Computed properties of Zn2Ga2Sn2BiSb5 (C2)

This crystal was modelled from ZnGaSnSb3 (Imm2; itself a constructed crystal) by replacing 16.7% of the Sb by Bi in an ordered pattern.

We optimised the atoms and lattice with plane-wave r2SCAN in our DFT code, keeping the symmetry. For comparison we relaxed it with PBEsol (our DFT code) and the machine-learned potential PET-OMat-S.

Computing times, on virtual CPUs of a shared AMD EPYC server
Method | k-points | One run
r2SCAN (our DFT code) | 5×5×5 | 2.4 min on 2 CPUs
PBEsol (our DFT code) | 5×5×5 | 3 min on 1 CPU
v2-sregTM (VASP) | 5×5×5 | not given
HSE06 (our DFT code) | 5×5×5 | 91 s on 12 CPUs
PET-OMat-S | n/a | under 1 s on 1 CPU
One run is the wall time to compute the 12-atom cell from scratch, at fixed geometry with those k-points, plus any analysis of its bands, orbitals and charges, which differs between methods.

The crystal is monoclinic (C2). Its primitive cell in extended XYZ format, in Å:
12
Lattice="4.4527 4.4812 0 4.453 -4.4814 0 -2.2263 -2.2406 -9.3949" pbc="T T T"
Zn 8.891 0.004 -0.002
Zn 4.468 -0.005 -0.002
Ga 2.227 -2.161 -2.853
Ga 2.226 2.161 -2.853
Sn 0 -0.006 -6.237
Sn 4.453 0.005 -6.237
Bi 6.679 0 -4.372
Sb 2.226 0 -4.466
Sb 4.453 -2.241 -7.954
Sb 0 -2.241 -7.977
Sb 4.453 -2.241 -1.398
Sb 4.453 2.24 -1.392

Zn has 4 Sb at 2.64 to 2.65 Å.

Property | r2SCAN | PBEsol | PET-OMat-S
Formation energy (eV/atom) | −0.090 | −0.001 | −0.032
Volume per atom (Å³) | 31.25 | 30.79 | 32.52
Bulk modulus (GPa) | n/a | 47 | 40
Shear modulus (GPa) | n/a | 22 | 20
Debye temperature from elasticity (K) | n/a | 205 | 197

It has no band gap in r2SCAN.

At 0 K, r2SCAN finds no imaginary vibration at the zone centre.